Relaxed structures: P-6m2 WC(10-10) on Ccce AuSn4(010)

5 cells of WC(10-10) on 1 of AuSn4(010), with [1-21-6] along [001]; the film is strained by +2.9% and +0.5% in the plane and −1.0% along its normal. The learned potential PET-MAD placed the film on the substrate, for up to three pairs of terminations. DFT then relaxed up to 6 Å on each side of the interface, with the rest of the substrate held and the rest of the film rigid, and the same atoms of each slab alone.

The interface (4 Au, 25 C, 16 Sn and 25 W atoms), relaxed in r2SCAN+rVV10:
70
Lattice="6.5157 0 0 0 6.5326 0 0 0 35.84" pbc="T T F"
Au 6.513 6.525 6.815
Sn 4.656 1.823 7.2
Sn 1.854 4.696 7.196
Sn 1.808 1.851 7.256
Sn 4.698 4.671 7.26
Sn 1.076 1.083 10.061
Sn 4.334 2.194 10.092
Sn 2.18 4.349 10.093
Sn 5.443 5.458 10.062
Au 3.258 0 11.615
Au 0 3.266 11.615
Sn 5.394 1.107 13.097
Sn 1.068 5.438 13.084
Sn 4.384 4.399 13.179
Sn 2.247 2.237 13.358
Sn 4.558 0.733 16.166
Au 2.093 1.995 16.155
Sn 6.164 3.278 16.2
Sn 3.357 4.477 16.198
Sn 0.807 6.059 16.18
C 4.766 0.717 18.423
C 2.157 2.024 18.408
C 6.065 3.338 18.432
C 3.468 4.64 18.434
C 0.851 5.94 18.429
W 2.814 0.068 19.131
W 0.208 1.375 19.13
W 4.116 2.68 19.133
W 1.51 3.985 19.135
W 5.421 5.295 19.142
C 1.51 0.72 20.789
C 5.419 2.025 20.791
C 2.813 3.331 20.789
C 0.208 4.638 20.794
C 4.115 5.948 20.792
W 6.072 0.067 21.621
W 3.464 1.372 21.619
W 0.858 2.678 21.619
W 4.768 3.985 21.621
W 2.162 5.292 21.62
C 4.769 0.72 23.288
C 2.163 2.026 23.288
C 6.072 3.333 23.288
C 3.466 4.639 23.288
C 0.86 5.946 23.288
W 2.812 0.066 24.115
W 0.206 1.373 24.115
W 4.115 2.679 24.115
W 1.509 3.986 24.115
W 5.418 5.292 24.115
C 1.507 0.72 25.773
C 5.416 2.027 25.773
C 2.81 3.333 25.773
C 0.204 4.64 25.773
C 4.113 5.946 25.773
W 6.07 0.068 26.62
W 3.464 1.374 26.62
W 0.857 2.68 26.62
W 4.767 3.987 26.62
W 2.161 5.294 26.62
C 4.766 0.721 28.322
C 2.16 2.027 28.322
C 6.07 3.333 28.322
C 3.463 4.64 28.322
C 0.857 5.947 28.322
W 2.812 0.066 29.014
W 0.206 1.373 29.014
W 4.115 2.679 29.014
W 1.509 3.986 29.014
W 5.419 5.292 29.014

The strained slab of P-6m2 WC(10-10) alone (25 C and 25 W atoms), relaxed in r2SCAN+rVV10:
50
Lattice="6.5157 0 0 0 6.5326 0 0 0 24" pbc="T T F"
C 4.791 0.724 6.756
C 2.184 2.03 6.756
C 6.094 3.337 6.756
C 3.487 4.643 6.756
C 0.881 5.95 6.756
W 2.836 0.07 7.33
W 0.229 1.377 7.33
W 4.139 2.683 7.33
W 1.532 3.99 7.33
W 5.442 5.296 7.33
C 1.532 0.723 9.039
C 5.442 2.03 9.039
C 2.836 3.336 9.039
C 0.229 4.643 9.039
C 4.139 5.949 9.039
W 6.093 0.07 9.852
W 3.487 1.377 9.852
W 0.881 2.683 9.852
W 4.79 3.99 9.852
W 2.184 5.296 9.852
C 4.791 0.724 11.523
C 2.185 2.03 11.523
C 6.094 3.337 11.523
C 3.488 4.643 11.523
C 0.882 5.95 11.523
W 2.834 0.07 12.35
W 0.228 1.377 12.35
W 4.137 2.683 12.35
W 1.531 3.99 12.35
W 5.44 5.296 12.35
C 1.529 0.724 14.008
C 5.438 2.031 14.008
C 2.832 3.337 14.008
C 0.226 4.644 14.008
C 4.135 5.95 14.008
W 6.092 0.071 14.855
W 3.486 1.378 14.855
W 0.88 2.684 14.855
W 4.789 3.991 14.855
W 2.183 5.298 14.855
C 4.789 0.724 16.558
C 2.182 2.031 16.558
C 6.092 3.337 16.558
C 3.486 4.644 16.558
C 0.879 5.951 16.558
W 2.835 0.07 17.249
W 0.228 1.377 17.249
W 4.138 2.683 17.249
W 1.531 3.99 17.249
W 5.441 5.296 17.249
